Relaxed crystal structures

ScZrN2 (I41/amd), relaxed in revTPSS:
{"group": "I4_1/amd", "origin": 1, "cell": {"a": 4.534, "c": 9.086}, "sites": [["Zr", "4a", 0, 0, 0], ["Sc", "4b", 0, 0, 0.5], ["N", "8e", 0, 0, 0.2516]]}

MgHfZr2N4 (P4/mmm), relaxed in r2SCAN:
{"group": "P4/mmm", "cell": {"a": 4.518, "c": 4.526}, "sites": [["Mg", "1a", 0, 0, 0], ["Hf", "1c", 0.5, 0.5, 0], ["Zr", "2e", 0, 0.5, 0.5], ["N", "1b", 0, 0, 0.5], ["N", "1d", 0.5, 0.5, 0.5], ["N", "2f", 0, 0.5, 0]]}

LiZr2TaN4 (P4/mmm), relaxed in r2SCAN:
{"group": "P4/mmm", "cell": {"a": 4.427, "c": 4.455}, "sites": [["Li", "1a", 0, 0, 0], ["Ta", "1c", 0.5, 0.5, 0], ["Zr", "2e", 0, 0.5, 0.5], ["N", "1b", 0, 0, 0.5], ["N", "1d", 0.5, 0.5, 0.5], ["N", "2f", 0, 0.5, 0]]}

Mg4Hf4Zr8N16H (I4mm), relaxed in r2SCAN:
{"group": "I4mm", "cell": {"a": 9.067, "c": 9.103}, "sites": [["Mg", "2a", 0, 0, 0.962], ["Mg", "2a", 0, 0, 0.5022], ["Mg", "4b", 0, 0.5, -0.0024], ["Hf", "8c", 0.2477, 0.2477, -0.0023], ["Zr", "8d", 0.2595, 0, 0.2509], ["Zr", "8d", 0.252, 0, 0.7437], ["N", "2a", 0, 0, 0.2725], ["N", "2a", 0, 0, 0.738], ["N", "4b", 0, 0.5, 0.2478], ["N", "8c", 0.2495, 0.2495, 0.2475], ["N", "8d", 0.2453, 0, -0.0016], ["N", "8d", 0.2528, 0, 0.4968], ["H", "2a", 0, 0, 0.1624]]}

MgZr2TiN4 (P42/mmc), relaxed in r2SCAN:
{"group": "P4_2/mmc", "cell": {"a": 4.455, "c": 8.886}, "sites": [["Mg", "2e", 0, 0, 0.25], ["Zr", "2f", 0.5, 0.5, 0.25], ["Ti", "2c", 0, 0.5, 0], ["Zr", "2d", 0, 0.5, 0.5], ["N", "2a", 0, 0, 0], ["N", "2b", 0.5, 0.5, 0], ["N", "4i", 0, 0.5, 0.2448]]}

Mg2HfZr4TiN8 (I4/mmm), relaxed in r2SCAN:
{"group": "I4/mmm", "cell": {"a": 6.353, "c": 8.965}, "sites": [["Ti", "2a", 0, 0, 0], ["Hf", "2b", 0, 0, 0.5], ["Mg", "4c", 0, 0.5, 0], ["Zr", "8f", 0.25, 0.25, 0.25], ["N", "4e", 0, 0, 0.2498], ["N", "8h", 0.2491, 0.2491, 0], ["N", "4d", 0, 0.5, 0.25]]}

Mg2HfZr4TiN8 (C2/m), relaxed in r2SCAN:
{"group": "C2/m", "cell": {"a": 8.981, "b": 8.977, "c": 6.34, "beta": 135.08}, "sites": [["Ti", "2a", 0, 0, 0], ["Zr", "2b", 0, 0.5, 0], ["Hf", "2c", 0, 0, 0.5], ["Zr", "2d", 0, 0.5, 0.5], ["Mg", "4e", 0.25, 0.25, 0], ["Zr", "4f", 0.25, 0.25, 0.5], ["N", "4g", 0, 0.2461, 0], ["N", "4h", 0, 0.248, 0.5], ["N", "4i", 0.2443, 0, -0.0036], ["N", "4i", 0.2432, 0, 0.4912]]}

MgHfZr2N4 (P42/mmc), relaxed in r2SCAN:
{"group": "P4_2/mmc", "cell": {"a": 4.523, "c": 9.033}, "sites": [["Mg", "2e", 0, 0, 0.25], ["Zr", "2f", 0.5, 0.5, 0.25], ["Hf", "2c", 0, 0.5, 0], ["Zr", "2d", 0, 0.5, 0.5], ["N", "2a", 0, 0, 0], ["N", "2b", 0.5, 0.5, 0], ["N", "4i", 0, 0.5, 0.2472]]}

MgHfZr2N4 (P63/mmc), relaxed in r2SCAN:
{"group": "P6_3/mmc", "cell": {"a": 3.202, "c": 20.937}, "sites": [["Mg", "2a", 0, 0, 0], ["Hf", "2c", "1/3", "2/3", 0.25], ["Zr", "4f", "1/3", "2/3", 0.6226], ["N", "4f", "1/3", "2/3", 0.0638], ["N", "4e", 0, 0, 0.184]]}

MgHfZr2N4 (I4/mmm), relaxed in r2SCAN:
{"group": "I4/mmm", "cell": {"a": 4.512, "c": 9.083}, "sites": [["Mg", "2a", 0, 0, 0], ["Hf", "2b", 0, 0, 0.5], ["Zr", "4d", 0, 0.5, 0.25], ["N", "4c", 0, 0.5, 0], ["N", "4e", 0, 0, 0.2495]]}
